Relaxed structures from a DFT study of interstitial O in amorphous In-Ga-Zn oxide (In:Ga:Zn = 2:1:1)

They can include metastable forms and reference structures, such as a clean host or a free molecule. Learned potentials proposed many of the starting structures, and made any amorphous part.

A periodic cell (Ga18In36O100Zn18), relaxed in r2SCAN:
172
Lattice="12.9428 0 0 0 12.9428 0 0 0 12.9428" pbc="T T T"
O 4.464 3.186 0.004
O 8.716 11.638 0.049
O 1.833 2.666 0.237
O 9.165 4.032 0.178
O 6.985 8.892 0.162
In 12.364 9.346 0.508
O 2.407 12.54 0.496
O 10.063 0.991 0.634
O 9.988 8.726 0.702
Zn 5.484 10.091 0.734
In 3.616 1.353 0.849
O 12.231 2.982 0.892
In 1.387 6.344 0.904
Zn 7.012 7.141 0.879
Zn 8.474 9.935 0.939
In 4.948 4.939 1.122
O 3.656 9.529 1.26
O 11.238 11.275 1.253
O 6.057 11.775 1.412
Zn 2.633 11.194 1.838
Ga 8.746 4.578 1.936
O 12.435 7.73 1.928
Zn 9.375 12.369 1.928
In 7.068 2.075 2.042
Ga 0.894 2.899 1.957
O 0.829 10.329 2.009
O 10.736 5.21 2.074
O 5.489 6.874 2.078
In 10.82 2.099 2.18
O 6.756 4.217 2.237
O 8.304 6.412 2.217
In 10.3 7.282 2.223
O 0.969 4.749 2.282
O 5.058 1.749 2.406
Ga 12.382 11.563 2.648
O 2.366 2.038 2.771
O 9.005 2.932 2.805
O 3.732 4.754 2.787
O 2.263 7.093 2.798
O 8.444 10.633 2.824
O 7.808 0.316 2.914
In 4.139 8.203 2.993
Ga 6.757 11.582 3.089
O 0.367 0.076 3.187
In 0.915 8.674 3.237
Zn 12.111 4.683 3.35
O 10.583 0.339 3.388
O 5.489 9.848 3.438
O 3.137 12.136 3.44
O 12.417 2.741 3.481
Ga 2.118 5.346 3.623
In 6.468 5.844 3.694
In 4.223 3.054 3.819
Ga 2.048 0.578 3.883
O 11.69 10.424 3.903
O 10.143 7.784 4.27
In 9.644 10.064 4.504
In 8.87 0.936 4.624
O 0.128 5.732 4.64
O 2.818 9.252 4.556
O 5.06 7.189 4.705
In 12.152 0.979 4.821
O 6.094 12.098 4.777
Zn 6.217 8.742 4.926
In 4.179 10.985 4.852
O 2.612 4.41 5.119
O 5.473 4.427 5.064
O 0.258 8.562 5.12
O 7.287 2.258 5.245
O 7.926 5.568 5.237
Zn 11.726 7.274 5.189
O 4.062 1.752 5.409
Zn 5.829 0.969 5.514
O 1.287 1.287 5.489
O 7.972 9.156 5.463
O 8.886 11.942 5.598
Zn 8.755 7.317 5.679
Ga 12.473 10.291 5.691
O 10.426 1.76 5.758
Ga 7.088 3.983 5.925
O 12.497 12.139 5.995
In 4.15 5.793 6.188
Ga 2.1 8.633 6.214
Ga 0.647 5.679 6.441
O 2.187 6.766 6.403
O 10.814 9.824 6.359
O 5.447 9.93 6.353
O 3.112 11.964 6.362
In 2.493 2.769 6.512
In 7.203 11.065 6.619
Zn 1.287 12.537 6.721
O 12.101 6.71 7.015
Zn 10.289 11.536 7.042
O 0.86 9.784 7.107
O 5.951 12.934 7.365
Ga 9.922 1.737 7.512
O 0.895 4.2 7.543
O 5.377 6.933 7.488
O 3.683 4.236 7.636
O 8.878 7.527 7.634
O 6.863 4.359 7.743
O 3.278 8.906 7.726
Ga 4.072 12.793 7.685
Ga 5.096 8.763 7.787
Zn 12.579 8.385 7.904
O 2.876 1.307 8.04
O 8.14 1.863 8.025
O 10.311 0.082 8.182
O 8.682 10.769 8.186
O 10.428 3.307 8.268
In 7.225 6.443 8.367
Zn 5.205 3.644 8.665
Ga 9.109 9.058 8.736
O 1.194 12.069 8.677
Ga 6.828 0.873 8.826
Zn 10.552 6.511 8.751
O 6.524 9.15 8.828
O 12.926 1.713 8.922
Zn 8.538 3.651 8.91
Zn 2.287 4.832 8.865
O 10.931 8.611 8.982
In 2.256 10.208 8.961
O 4.017 11.527 8.99
O 12.785 11.589 9.012
In 12.227 3.761 9.173
O 8.945 5.529 9.397
Ga 1.74 1.427 9.487
O 5.455 1.895 9.452
O 12.163 5.794 9.597
O 0.807 8.679 9.596
In 11.668 0.293 9.741
Zn 8.988 12.08 9.761
O 7.253 12.734 10.249
O 1.542 3.176 10.338
O 6.632 6.752 10.333
In 12.131 9.897 10.296
O 2.406 5.933 10.369
O 4.656 4.26 10.497
O 10.606 11.265 10.54
O 8.707 8.827 10.611
O 9.922 0.753 10.824
O 7.748 3.355 10.764
In 0.505 6.904 10.829
O 2.33 0.457 10.895
In 6.524 9.007 10.904
In 4.144 12.148 10.932
In 4.692 6.261 11.088
O 2.517 10.733 11.126
O 11.353 3.349 11.195
O 4.484 8.284 11.179
In 8.024 5.387 11.369
In 5.838 2.543 11.457
O 12.667 0.393 11.732
O 11.73 8.3 11.654
O 5.627 10.818 11.747
In 2.815 4.062 11.77
Ga 9.904 8.113 11.828
In 9.19 2.239 12.002
In 0.113 2.41 11.978
Ga 1.299 12.177 11.956
O 0.017 10.802 12.068
O 4.949 0.64 12.168
O 9.708 6.345 12.174
In 2.971 9.074 12.26
O 0.171 5.457 12.409
In 10.752 12.286 12.399
In 6.866 12.504 12.461
O 6.326 5.692 12.644
O 1.264 8.062 12.65
In 11.157 4.838 12.771
O 7.298 1.662 12.914
O 3.299 5.791 12.93

A periodic cell (Ga18In36O100Zn18), relaxed in HSE06:
172
Lattice="12.9428 0 0 0 12.9428 0 0 0 12.9428" pbc="T T T"
O 8.706 11.657 0.065
O 1.837 2.67 0.219
O 9.19 4.022 0.171
O 6.982 8.894 0.173
In 12.377 9.348 0.5
O 2.425 12.542 0.488
O 10.052 0.997 0.65
O 9.957 8.701 0.712
Zn 5.484 10.095 0.738
In 3.621 1.359 0.835
O 12.239 2.961 0.888
In 1.411 6.325 0.886
Zn 7.004 7.139 0.889
Zn 8.475 9.945 0.946
In 4.954 4.925 1.119
O 11.26 11.262 1.223
O 3.656 9.525 1.261
O 6.064 11.776 1.416
Zn 2.633 11.196 1.838
Ga 0.895 2.899 1.942
Ga 8.757 4.585 1.919
O 12.421 7.763 1.93
Zn 9.351 12.396 1.938
In 7.063 2.087 2.043
O 0.831 10.323 2.02
O 10.746 5.223 2.058
O 5.482 6.859 2.085
In 10.816 2.111 2.18
O 6.757 4.219 2.226
O 8.313 6.404 2.212
In 10.303 7.283 2.231
O 0.979 4.745 2.269
O 5.052 1.772 2.388
Ga 12.378 11.546 2.637
O 2.356 2.026 2.75
O 9.005 2.947 2.786
O 3.729 4.736 2.773
O 2.27 7.087 2.781
O 8.442 10.66 2.835
O 7.789 0.344 2.936
In 4.146 8.198 2.997
Ga 6.756 11.601 3.094
O 0.342 0.072 3.171
In 0.931 8.656 3.215
Zn 12.122 4.681 3.337
O 10.561 0.368 3.39
O 5.47 9.848 3.442
O 12.408 2.739 3.473
O 3.111 12.129 3.454
Ga 2.119 5.341 3.614
In 6.464 5.832 3.687
In 4.216 3.052 3.812
Ga 2.019 0.575 3.859
O 11.652 10.456 3.905
O 10.148 7.781 4.27
In 9.637 10.07 4.509
In 8.871 0.94 4.637
O 0.146 5.732 4.628
O 2.833 9.239 4.558
O 5.071 7.18 4.696
In 12.15 0.973 4.811
In 4.173 10.984 4.849
O 6.08 12.096 4.778
Zn 6.204 8.754 4.928
O 2.619 4.415 5.111
O 5.474 4.429 5.053
O 0.259 8.593 5.082
O 7.915 5.573 5.224
Zn 11.75 7.287 5.175
O 7.303 2.26 5.266
O 4.08 1.784 5.413
O 7.971 9.161 5.447
Zn 5.833 0.973 5.524
O 1.291 1.296 5.468
O 8.866 11.95 5.607
Zn 8.754 7.323 5.68
Ga 12.467 10.301 5.678
O 10.434 1.725 5.777
Ga 7.086 3.992 5.916
O 12.53 12.142 5.969
In 4.154 5.794 6.179
Ga 2.103 8.636 6.211
Ga 0.658 5.684 6.432
O 2.197 6.771 6.389
O 10.814 9.841 6.353
O 5.456 9.935 6.366
O 3.126 11.966 6.358
In 2.503 2.773 6.499
In 7.199 11.066 6.611
Zn 1.303 12.547 6.722
O 12.122 6.719 6.996
O 0.852 9.762 7.095
Zn 10.26 11.532 7.056
O 5.948 12.936 7.377
Ga 9.931 1.726 7.528
O 0.898 4.204 7.536
O 5.38 6.936 7.473
O 3.684 4.241 7.625
O 8.841 7.535 7.642
O 6.866 4.364 7.733
O 3.276 8.916 7.732
Ga 4.071 12.788 7.689
Ga 5.092 8.761 7.79
Zn 12.563 8.39 7.906
O 2.857 1.298 8.024
O 8.153 1.853 8.045
O 10.319 0.074 8.208
O 8.658 10.76 8.191
O 10.439 3.296 8.273
In 7.212 6.438 8.369
Zn 5.206 3.657 8.663
O 1.164 12.024 8.676
Ga 6.828 0.876 8.832
Zn 10.543 6.518 8.787
Ga 9.083 9.052 8.753
Zn 8.541 3.646 8.912
Zn 2.289 4.822 8.869
O 6.494 9.139 8.862
O 12.926 1.714 8.968
O 10.911 8.613 8.989
In 2.251 10.198 8.968
O 3.999 11.539 8.999
O 12.776 11.585 9.006
In 12.227 3.763 9.171
O 8.932 5.526 9.39
Ga 1.751 1.433 9.49
O 5.467 1.909 9.453
O 12.176 5.796 9.584
O 0.79 8.685 9.605
In 11.679 0.284 9.762
Zn 9.001 12.091 9.767
O 1.579 3.168 10.336
O 6.625 6.733 10.329
In 12.121 9.9 10.304
O 7.273 12.758 10.261
O 2.398 5.93 10.374
O 4.657 4.268 10.498
O 8.695 8.819 10.626
O 10.614 11.279 10.57
O 9.949 0.777 10.85
O 7.747 3.357 10.782
In 0.509 6.902 10.825
O 2.321 0.428 10.877
In 6.516 9 10.923
In 4.141 12.131 10.938
In 4.703 6.251 11.108
O 2.544 10.709 11.126
O 11.41 3.37 11.187
O 4.501 8.26 11.243
In 8.017 5.387 11.357
In 5.838 2.536 11.451
O 11.717 8.319 11.665
O 5.636 10.824 11.746
O 12.671 0.381 11.751
In 2.832 4.052 11.759
Ga 9.896 8.105 11.842
In 9.161 2.226 12.023
In 0.121 2.395 11.975
Ga 1.305 12.17 11.958
O 9.71 6.329 12.134
O 0.061 10.775 12.055
O 4.945 0.634 12.154
In 2.969 9.066 12.27
O 0.151 5.493 12.418
In 10.735 12.305 12.415
In 6.857 12.501 12.463
O 6.331 5.689 12.646
O 1.278 8.045 12.652
In 11.161 4.837 12.754
O 7.282 1.658 12.922
O 4.473 3.18 12.931
O 3.306 5.761 12.928

A periodic cell (Ga18In36O100Zn18, charge -1, net moment 1 μB), relaxed in r2SCAN:
172
Lattice="12.9428 0 0 0 12.9428 0 0 0 12.9428" pbc="T T T"
O 8.712 11.635 0.057
O 1.84 2.655 0.207
O 9.19 3.984 0.194
O 6.973 8.895 0.174
O 2.412 12.518 0.48
O 10.059 0.984 0.619
In 12.339 9.31 0.562
O 9.962 8.703 0.731
Zn 5.46 10.097 0.732
In 3.617 1.33 0.819
O 12.249 2.961 0.853
In 1.406 6.324 0.886
Zn 7.016 7.135 0.867
Zn 8.461 9.937 0.944
In 4.966 4.932 1.09
O 3.635 9.521 1.249
O 11.198 11.275 1.294
O 6.054 11.773 1.413
Zn 2.598 11.179 1.825
Ga 0.897 2.898 1.915
Ga 8.747 4.563 1.925
Zn 9.387 12.366 1.932
In 7.093 2.059 2
O 12.423 7.713 1.975
In 10.817 2.11 2.146
O 10.737 5.201 2.076
O 5.485 6.865 2.064
O 0.812 10.306 2.064
O 6.75 4.199 2.229
O 8.294 6.393 2.221
O 0.977 4.746 2.28
In 10.288 7.265 2.253
O 5.083 1.715 2.367
O 2.379 2.05 2.732
Ga 12.371 11.553 2.667
O 9.005 2.927 2.818
O 3.753 4.729 2.761
O 2.274 7.083 2.791
O 8.422 10.632 2.826
O 7.817 0.319 2.916
In 4.138 8.208 2.974
Ga 6.758 11.601 3.087
O 0.359 0.087 3.152
In 0.92 8.643 3.282
O 10.571 0.369 3.388
Zn 12.118 4.688 3.356
O 5.467 9.836 3.442
O 3.124 12.139 3.408
O 12.412 2.75 3.452
Ga 2.163 5.333 3.584
In 6.462 5.844 3.681
Ga 2.046 0.593 3.835
In 4.287 3.038 3.769
O 11.639 10.416 3.903
O 10.111 7.785 4.29
In 9.604 10.069 4.505
In 8.867 0.96 4.636
O 2.789 9.253 4.583
O 0.069 5.759 4.656
O 5.038 7.183 4.687
In 12.147 1.009 4.789
In 4.174 10.992 4.825
O 6.085 12.099 4.766
Zn 6.17 8.736 4.965
O 5.459 4.444 5.051
O 2.589 4.49 5.133
O 7.903 5.584 5.243
Zn 11.692 7.273 5.221
O 0.221 8.572 5.152
O 7.272 2.263 5.254
O 1.298 1.34 5.434
O 4.077 1.789 5.367
Zn 5.819 0.957 5.531
O 7.93 9.176 5.465
O 8.842 11.954 5.608
Zn 8.72 7.339 5.689
Ga 12.423 10.293 5.687
O 10.437 1.743 5.781
Ga 7.065 3.991 5.917
O 12.509 12.143 5.906
In 4.124 5.843 6.193
Ga 2.074 8.688 6.273
O 3.174 12.064 6.283
Ga 0.645 5.693 6.439
O 10.768 9.825 6.361
O 5.402 9.937 6.362
In 2.527 2.807 6.479
O 2.159 6.82 6.454
Zn 1.3 12.544 6.55
In 7.158 11.067 6.646
O 12.085 6.711 7.044
Zn 10.207 11.515 7.041
O 0.796 9.851 7.117
O 5.958 12.932 7.366
O 0.889 4.192 7.519
O 5.315 7.013 7.5
Ga 9.994 1.696 7.557
O 3.691 4.296 7.624
O 8.805 7.563 7.63
O 6.842 4.351 7.735
Ga 4.04 12.831 7.709
Ga 4.996 8.848 7.849
O 3.185 9.054 7.793
Zn 12.585 8.373 7.943
O 8.201 1.804 8.035
O 3.116 1.533 8.087
O 10.442 0.032 8.175
O 10.427 3.32 8.24
O 8.659 10.771 8.213
In 7.172 6.45 8.336
O 1.589 12.551 8.415
Zn 5.157 3.596 8.651
Ga 6.861 0.842 8.824
Zn 10.555 6.497 8.761
Ga 9.093 9.054 8.761
Zn 8.532 3.644 8.865
Zn 2.257 4.774 8.877
O 6.452 9.219 8.856
In 2.058 10.447 8.941
O 12.896 1.716 9.014
O 10.897 8.566 8.999
O 4.059 11.538 8.99
In 12.215 3.732 9.177
Ga 1.771 1.338 9.39
O 8.925 5.537 9.352
O 0.13 11.409 9.439
O 5.536 1.9 9.469
O 12.152 5.753 9.617
O 0.78 8.608 9.602
In 11.816 0.094 9.724
Zn 9.03 12.081 9.805
O 1.569 3.171 10.302
O 6.6 6.747 10.304
O 7.287 12.725 10.262
O 2.434 5.915 10.359
In 12.111 9.812 10.371
O 4.683 4.241 10.496
O 8.675 8.796 10.629
O 10.569 11.173 10.605
O 7.798 3.35 10.745
O 10.021 0.714 10.784
In 0.522 6.865 10.819
O 2.324 0.487 10.918
In 6.499 9.014 10.916
In 4.133 12.164 10.927
In 4.66 6.253 11.054
O 2.505 10.754 11.122
O 11.331 3.334 11.207
O 4.492 8.267 11.246
In 8.011 5.386 11.321
In 5.882 2.541 11.458
In 2.84 4.016 11.746
O 11.704 8.235 11.711
O 12.671 0.356 11.787
O 5.61 10.824 11.757
In 9.258 2.221 11.94
In 0.134 2.376 11.912
Ga 9.873 8.09 11.853
Ga 1.283 12.145 11.931
O 4.969 0.639 12.163
O 9.673 6.318 12.179
In 2.937 9.087 12.233
O 0.007 10.752 12.165
O 0.169 5.445 12.409
In 10.772 12.269 12.412
In 6.871 12.494 12.455
O 6.345 5.689 12.626
O 1.26 8.042 12.656
In 11.157 4.823 12.767
O 7.339 1.654 12.88
O 4.488 3.168 12.941
O 3.301 5.754 12.919

A periodic cell (Ga18In36O100Zn18, charge -1, net moment 1 μB), relaxed in HSE06:
172
Lattice="12.9428 0 0 0 12.9428 0 0 0 12.9428" pbc="T T T"
O 8.707 11.649 0.069
O 1.848 2.653 0.192
O 9.225 3.969 0.198
O 6.968 8.898 0.185
O 2.436 12.513 0.473
O 10.055 0.992 0.629
In 12.347 9.307 0.567
O 9.93 8.674 0.746
Zn 5.458 10.103 0.733
In 3.628 1.327 0.799
O 12.264 2.947 0.853
In 1.424 6.301 0.871
Zn 7.013 7.134 0.875
Zn 8.461 9.945 0.953
In 4.992 4.913 1.064
O 3.632 9.517 1.244
O 11.216 11.264 1.27
O 6.066 11.775 1.413
Zn 2.59 11.175 1.828
Ga 0.904 2.896 1.904
Ga 8.767 4.571 1.915
Zn 9.379 12.384 1.941
In 7.109 2.068 1.981
O 12.413 7.739 1.985
In 10.819 2.122 2.14
O 10.749 5.216 2.065
O 5.477 6.845 2.064
O 0.811 10.289 2.09
O 6.757 4.193 2.212
O 8.3 6.383 2.22
O 5.099 1.713 2.337
O 1 4.742 2.286
In 10.29 7.265 2.271
O 2.384 2.041 2.711
O 3.798 4.68 2.738
Ga 12.369 11.535 2.66
O 9.013 2.94 2.806
O 2.289 7.066 2.779
O 8.421 10.662 2.836
O 7.809 0.349 2.932
In 4.143 8.204 2.967
O 0.337 0.085 3.127
Ga 6.764 11.633 3.087
In 0.929 8.614 3.283
O 10.556 0.398 3.388
O 12.412 2.741 3.44
Zn 12.126 4.679 3.361
O 5.434 9.831 3.447
O 3.097 12.131 3.422
Ga 2.239 5.306 3.537
In 6.45 5.828 3.669
Ga 2.018 0.591 3.802
In 4.324 3.004 3.755
O 11.6 10.448 3.907
O 10.097 7.802 4.292
In 9.591 10.078 4.51
In 8.874 0.971 4.644
O 2.787 9.24 4.588
O 12.918 5.764 4.692
O 5.034 7.17 4.673
In 12.147 1.004 4.774
In 4.163 10.99 4.822
O 6.069 12.096 4.759
O 5.456 4.442 5.037
Zn 6.142 8.745 4.968
O 2.577 4.522 5.124
O 0.207 8.598 5.135
O 7.883 5.595 5.227
Zn 11.679 7.287 5.238
O 7.289 2.269 5.272
O 1.308 1.352 5.407
O 4.104 1.82 5.379
O 7.913 9.195 5.444
Zn 5.836 0.955 5.545
O 8.82 11.968 5.617
Zn 8.701 7.356 5.685
Ga 12.412 10.307 5.677
O 10.45 1.713 5.795
Ga 7.06 4.003 5.906
O 12.544 12.149 5.87
In 4.11 5.851 6.185
Ga 2.062 8.69 6.276
O 3.191 12.069 6.284
Ga 0.625 5.699 6.437
O 10.763 9.848 6.357
O 5.401 9.945 6.374
In 2.536 2.819 6.46
O 2.143 6.827 6.454
Zn 1.322 12.56 6.531
In 7.153 11.063 6.637
O 12.079 6.731 7.07
O 0.786 9.845 7.117
Zn 10.169 11.515 7.056
O 5.963 12.932 7.374
O 0.889 4.196 7.512
O 5.31 7.02 7.477
Ga 10.007 1.685 7.57
O 3.691 4.301 7.607
O 8.753 7.592 7.628
O 6.848 4.362 7.721
Ga 4.047 12.839 7.707
O 3.175 9.065 7.797
Ga 4.984 8.849 7.851
Zn 12.572 8.394 7.957
O 3.084 1.521 8.064
O 8.218 1.799 8.05
O 10.456 0.025 8.196
O 10.443 3.307 8.246
O 8.633 10.763 8.222
In 7.158 6.453 8.326
O 1.556 12.543 8.415
Zn 5.164 3.617 8.645
Ga 6.867 0.846 8.825
Zn 10.576 6.497 8.774
Ga 9.075 9.049 8.78
Zn 8.544 3.648 8.859
Zn 2.256 4.762 8.875
O 6.406 9.214 8.893
In 2.052 10.447 8.944
O 10.879 8.571 9.019
O 4.034 11.565 8.995
O 12.893 1.713 9.068
In 12.215 3.724 9.188
O 8.922 5.548 9.327
Ga 1.772 1.335 9.395
O 5.55 1.915 9.458
O 0.145 11.407 9.454
O 12.171 5.737 9.628
O 0.765 8.605 9.62
In 11.824 0.079 9.746
Zn 9.044 12.089 9.814
O 1.593 3.16 10.304
O 6.58 6.725 10.284
O 7.304 12.745 10.268
O 2.438 5.91 10.361
In 12.116 9.815 10.392
O 4.686 4.244 10.495
O 8.658 8.787 10.646
O 10.588 11.188 10.629
O 10.038 0.726 10.806
O 7.807 3.362 10.755
In 0.534 6.857 10.818
O 2.322 0.466 10.91
In 6.485 9.008 10.935
In 4.133 12.151 10.931
In 4.654 6.245 11.057
O 2.528 10.736 11.116
O 11.366 3.334 11.213
In 8.003 5.4 11.288
O 4.502 8.244 11.31
In 5.893 2.531 11.441
In 2.86 3.995 11.734
O 11.69 8.256 11.732
O 12.675 0.339 11.807
O 5.618 10.829 11.756
In 9.253 2.221 11.948
In 0.14 2.355 11.914
Ga 9.865 8.082 11.868
Ga 1.293 12.133 11.933
O 4.974 0.633 12.143
O 9.672 6.3 12.138
In 2.93 9.084 12.238
O 0.063 10.716 12.172
O 0.151 5.471 12.421
In 10.757 12.287 12.425
In 6.869 12.492 12.451
O 6.358 5.694 12.615
O 1.278 8.016 12.657
In 11.159 4.823 12.753
O 7.338 1.65 12.871
O 4.506 3.154 12.918
O 3.305 5.711 12.92

A periodic cell (Ga18In36O100Zn18, charge -2), relaxed in r2SCAN:
172
Lattice="12.9428 0 0 0 12.9428 0 0 0 12.9428" pbc="T T T"
O 4.444 3.145 0.046
O 1.71 2.691 0.083
O 8.714 11.682 0.121
O 9.05 4.058 0.245
O 6.966 8.92 0.169
O 2.446 12.516 0.442
O 10.107 1.032 0.623
In 12.297 9.317 0.58
O 9.951 8.754 0.749
Zn 5.441 10.111 0.7
In 3.634 1.305 0.842
In 1.434 6.253 0.886
Zn 6.989 7.165 0.871
O 12.175 3.014 0.97
Zn 8.437 9.965 0.964
In 4.946 4.929 1.112
O 3.636 9.518 1.26
O 11.215 11.285 1.272
O 6.046 11.767 1.418
Zn 2.584 11.18 1.798
Ga 0.896 2.913 1.877
Zn 9.386 12.371 1.943
Ga 8.67 4.593 1.978
O 12.354 7.737 2.006
In 7.08 2.06 2.052
O 10.682 5.237 2.148
O 5.451 6.883 2.067
O 0.814 10.312 2.085
In 10.765 2.11 2.24
O 6.705 4.214 2.27
O 0.951 4.734 2.297
O 8.246 6.439 2.252
In 10.232 7.313 2.284
O 5.073 1.727 2.412
O 2.355 2.021 2.632
Ga 12.361 11.545 2.668
O 3.699 4.747 2.759
O 2.247 7.076 2.795
O 7.806 0.302 2.941
O 8.959 2.951 2.862
O 8.398 10.614 2.865
In 4.112 8.215 2.993
O 0.322 0.103 3.118
Ga 6.725 11.585 3.105
In 0.895 8.631 3.264
O 10.538 0.342 3.423
Zn 12.094 4.68 3.381
O 3.106 12.136 3.397
O 12.359 2.755 3.529
O 5.449 9.847 3.456
Ga 2.101 5.345 3.638
In 6.443 5.885 3.691
Ga 2.019 0.59 3.79
In 4.255 3.078 3.797
O 11.621 10.408 3.902
O 10.092 7.796 4.329
In 9.589 10.069 4.543
O 0.122 5.756 4.64
O 2.785 9.245 4.583
In 8.841 0.902 4.687
O 5.025 7.196 4.709
In 12.154 0.988 4.823
In 4.123 11.001 4.841
O 6.036 12.101 4.776
O 5.485 4.449 5.049
Zn 6.158 8.762 4.965
O 2.614 4.406 5.105
O 0.228 8.566 5.146
O 7.934 5.596 5.179
Zn 11.691 7.291 5.223
O 4.056 1.747 5.328
O 7.273 2.244 5.254
O 1.306 1.343 5.353
Zn 5.807 0.962 5.511
O 7.913 9.164 5.522
Zn 8.701 7.328 5.733
Ga 12.441 10.281 5.687
O 8.828 11.923 5.666
O 10.424 1.671 5.828
Ga 7.112 3.994 5.891
O 12.537 12.111 5.9
In 4.161 5.803 6.215
Ga 2.078 8.652 6.264
Ga 0.63 5.674 6.449
O 2.172 6.777 6.405
O 10.784 9.82 6.369
O 5.362 9.947 6.36
O 3.032 11.971 6.358
In 2.476 2.749 6.484
In 7.155 11.011 6.741
Zn 1.253 12.645 6.725
O 12.084 6.708 7.029
O 0.808 9.805 7.133
Zn 10.251 11.517 7.066
O 5.986 12.859 7.401
O 0.837 4.186 7.522
O 5.376 6.996 7.503
Ga 9.993 1.614 7.602
O 3.671 4.278 7.58
Ga 4.09 12.756 7.642
O 7.042 4.353 7.672
O 8.819 7.558 7.69
Ga 5.009 8.812 7.832
O 3.192 8.955 7.799
O 3.294 1.446 8.003
Zn 12.593 8.346 7.968
O 0.682 0.834 8.12
O 8.21 1.689 8.057
O 10.587 -0.001 8.249
O 8.707 10.801 8.237
O 10.393 3.248 8.271
In 7.204 6.353 8.369
Zn 2.195 4.827 8.825
Zn 10.477 6.592 8.781
Ga 9.123 9.096 8.793
O 6.408 9.363 8.834
Ga 6.868 0.781 8.884
Zn 4.495 3.183 8.918
Zn 8.473 3.597 8.863
O 10.922 8.617 9.005
In 2.07 10.302 8.995
O 3.873 11.537 8.966
Ga 1.882 1.494 9.378
In 11.957 3.877 9.374
O 8.965 5.498 9.43
O 0.325 11.401 9.465
In 12.167 0.244 9.611
O 5.522 1.744 9.615
O 12.08 5.871 9.643
O 0.796 8.563 9.621
Zn 9.211 12.178 9.813
O 2.566 3.135 9.874
O 0.1 2.257 10.034
O 6.648 6.8 10.319
O 7.428 12.723 10.314
O 2.348 5.86 10.403
In 12.163 9.878 10.374
O 4.868 4.268 10.587
O 8.661 8.806 10.622
O 10.524 11.066 10.715
O 2.301 0.36 10.764
O 10.219 0.783 10.774
O 7.814 3.318 10.758
In 0.482 6.886 10.891
In 6.501 9.027 10.889
In 4.14 12.17 10.909
In 4.724 6.245 11.086
O 2.596 10.69 11.152
O 4.494 8.25 11.254
O 11.059 3.478 11.382
In 8.024 5.36 11.375
In 5.915 2.558 11.528
In 2.847 3.992 11.725
O 11.696 8.258 11.71
O 5.636 10.842 11.724
O 12.688 0.229 11.862
Ga 9.866 8.157 11.86
Ga 1.32 12.082 11.89
In 9.271 2.247 11.956
In 12.765 2.281 12.073
O 4.972 0.624 12.191
O 0.153 10.63 12.182
O 9.608 6.406 12.264
In 2.923 9.029 12.269
O 0.09 5.447 12.45
In 10.772 12.29 12.386
In 6.881 12.502 12.459
O 6.339 5.705 12.655
O 1.255 7.989 12.714
O 7.351 1.657 12.93
In 11.056 4.934 12.896
O 3.308 5.739 12.913
